Relaxed crystal structures

Eu3(BO3)2 (C2/m), relaxed in r2SCAN:
{"group": "C2/m", "cell": {"a": 9.384, "b": 5.245, "c": 6.709, "beta": 119.67}, "sites": [["Eu", "2a", 0, 0, 0], ["Eu", "4i", 0.7968, 0, 0.3188], ["B", "4i", 0.4614, 0, 0.2631], ["O", "4i", 0.293, 0, 0.1481], ["O", "8j", 0.5493, 0.2268, 0.3214]]}
